Relaxed surfaces of Ga4Nb3O14 (P-1)

Miller indices refer to the conventional cell with roughly a = 7.5 Å, b = 13.2 Å, c = 4.7 Å, alpha = 89.6°, beta = 91.2°, gamma = 89.8°. A slab's termination, or an adsorbate's site, needn't be the most stable one. Unless it was free, the lattice is the bulk crystal's, which may come from another functional.

A (010) slab with H added as an adsorbate (16 Ga, 1 H, 12 Nb and 56 O atoms, net moment 3 μB), relaxed in r2SCAN with the first 25 atoms held:
85
Lattice="7.5357 0 0 0.1467 9.2801 0 0 0 27.9957" pbc="T T F"
O 6.23 7.768 6.324
O 1.826 8.67 6.289
Ga 7.64 8.817 6.493
O 6.075 3.488 6.72
O 4.369 1.064 6.823
O 4.236 5.653 6.785
O 1.383 3.703 7.338
Ga 2.982 0.023 7.402
Ga 3.012 4.628 7.633
O 7.059 0.819 7.729
O 6.891 5.357 7.726
Nb 5.477 6.693 7.696
Nb 5.491 2.187 7.837
O 3.913 7.894 8.333
O 3.822 3.205 8.447
O 2.095 0.952 8.785
O 2.15 5.763 8.801
Ga 0.392 4.408 8.983
O 6.728 7.792 9.21
Ga 0.477 9.265 9.234
O 6.601 3.079 9.366
O 4.928 5.988 9.577
O 4.849 1.3 9.686
Nb 3.131 6.879 10.028
Nb 3.043 2.12 10.091
O 1.672 3.439 10.192
O 1.71 8.118 10.251
O 7.588 5.537 10.54
O 7.539 0.953 10.743
Nb 6.205 6.865 10.989
Nb 6.049 2.223 11.134
O 4.461 7.866 11.24
O 4.339 3.214 11.278
O 2.718 0.924 11.546
O 2.804 5.62 11.467
Ga 1.19 4.582 11.743
Ga 1.25 9.135 11.914
O 7.131 3.426 12.127
O 7.162 8.028 12.138
O 5.539 5.599 12.385
O 5.434 0.934 12.48
Ga 3.9 4.62 12.719
Ga 3.974 9.099 12.764
O 2.269 3.508 12.97
O 2.325 8.103 13.105
O 0.574 1.013 13.406
O 0.682 5.649 13.36
Ga 6.593 4.562 13.621
Ga 6.633 9.216 13.761
O 4.972 3.51 13.982
O 5.055 8.107 14.025
O 3.347 1.202 14.237
O 3.413 5.85 14.229
Nb 1.727 2.263 14.292
Nb 1.627 6.868 14.525
O 0.169 3.412 14.815
O 0.226 8.166 14.925
O 5.993 1.017 15.348
O 6.149 5.598 15.263
Nb 4.685 6.828 15.445
Nb 4.624 2.363 15.484
O 2.802 3.136 15.761
O 2.906 7.738 15.872
O 1.165 5.878 16.217
O 1.007 1.294 16.25
Ga 7.402 4.471 16.268
Ga 7.28 9.152 16.564
O 5.573 3.511 16.737
O 5.636 8.021 16.698
O 3.759 1.257 17.114
O 3.951 5.876 17.133
O 0.919 8.229 17.663
O 0.613 3.65 17.785
Nb 2.315 7.065 17.808
Nb 2.22 2.334 17.901
Ga 4.776 9.132 17.918
Ga 4.732 4.515 18.111
O 6.271 0.697 18.213
O 3.551 8.109 18.739
O 3.388 3.503 18.774
H 6.867 0.544 18.959
Ga 0.207 4.934 19.039
O 1.601 1.363 19.173
O 6.03 5.14 19.224
O 1.631 5.95 19.197

A (010) slab (16 Ga, 12 Nb and 56 O atoms, net moment 4 μB), relaxed in r2SCAN with the first 25 atoms held:
84
Lattice="7.5357 0 0 0.1467 9.2801 0 0 0 27.9957" pbc="T T F"
O 6.23 7.768 6.324
O 1.826 8.67 6.289
Ga 7.64 8.817 6.493
O 6.075 3.488 6.72
O 4.369 1.064 6.823
O 4.236 5.653 6.785
O 1.383 3.703 7.338
Ga 2.982 0.023 7.402
Ga 3.012 4.628 7.633
O 7.059 0.819 7.729
O 6.891 5.357 7.726
Nb 5.477 6.693 7.696
Nb 5.491 2.187 7.837
O 3.913 7.894 8.333
O 3.822 3.205 8.447
O 2.095 0.952 8.785
O 2.15 5.763 8.801
Ga 0.392 4.408 8.983
O 6.728 7.792 9.21
Ga 0.477 9.265 9.234
O 6.601 3.079 9.366
O 4.928 5.988 9.577
O 4.849 1.3 9.686
Nb 3.131 6.879 10.028
Nb 3.043 2.12 10.091
O 1.672 3.438 10.192
O 1.71 8.118 10.251
O 7.588 5.537 10.54
O 7.539 0.954 10.743
Nb 6.205 6.864 10.988
Nb 6.05 2.224 11.134
O 4.46 7.865 11.241
O 4.339 3.214 11.277
O 2.719 0.923 11.546
O 2.804 5.619 11.466
Ga 1.191 4.58 11.743
Ga 1.25 9.137 11.914
O 7.132 3.425 12.129
O 7.162 8.028 12.138
O 5.541 5.601 12.384
O 5.433 0.934 12.479
Ga 3.901 4.622 12.717
Ga 3.974 9.097 12.765
O 2.269 3.505 12.971
O 2.322 8.101 13.102
O 0.576 1.013 13.408
O 0.682 5.647 13.359
Ga 6.598 4.565 13.623
Ga 6.63 9.211 13.756
O 4.977 3.515 13.977
O 5.05 8.107 14.029
O 3.351 1.201 14.238
O 3.408 5.849 14.228
Nb 1.727 2.263 14.294
Nb 1.626 6.872 14.523
O 0.175 3.413 14.823
O 0.224 8.166 14.923
O 5.997 1.019 15.341
O 6.147 5.596 15.262
Nb 4.682 6.818 15.449
Nb 4.626 2.368 15.476
O 2.816 3.138 15.754
O 2.89 7.743 15.87
O 1.156 5.877 16.224
O 1.019 1.293 16.261
Ga 7.401 4.462 16.284
Ga 7.275 9.162 16.553
O 5.586 3.51 16.741
O 5.641 8.001 16.7
O 3.793 1.271 17.112
O 3.939 5.878 17.121
O 0.872 8.235 17.683
O 0.61 3.632 17.806
Nb 2.275 7.065 17.799
Nb 2.234 2.335 17.923
Ga 4.754 9.107 17.903
Ga 4.735 4.532 18.106
O 6.25 0.72 18.216
O 3.526 8.097 18.719
O 3.4 3.521 18.77
Ga 0.204 4.922 19.056
O 1.739 1.335 19.209
O 6.031 5.171 19.206
O 1.628 5.943 19.19
